Relaxed surfaces of ZrSc2Te2 (I4/mmm)

Miller indices refer to the conventional cell with roughly a = 3.9 Å, c = 17.4 Å. A slab's termination, or an adsorbate's site, needn't be the most stable one. Unless it was free, the lattice is the bulk crystal's, which may come from another functional.

A (001) slab (4 Sc, 4 Te and 2 Zr atoms, net moment 1.9 μB), relaxed in r2SCAN:
10
Lattice="3.8247 0 0 0 3.8247 0 0 0 30.3403" pbc="T T F"
Te 0 0 7.513
Sc 1.912 1.912 8.669
Zr 0 0 10.491
Sc 1.912 1.912 12.325
Te 0 0 13.474
Te 1.912 1.912 16.866
Sc 0 0 18.015
Zr 1.912 1.912 19.849
Sc 0 0 21.671
Te 1.912 1.912 22.827
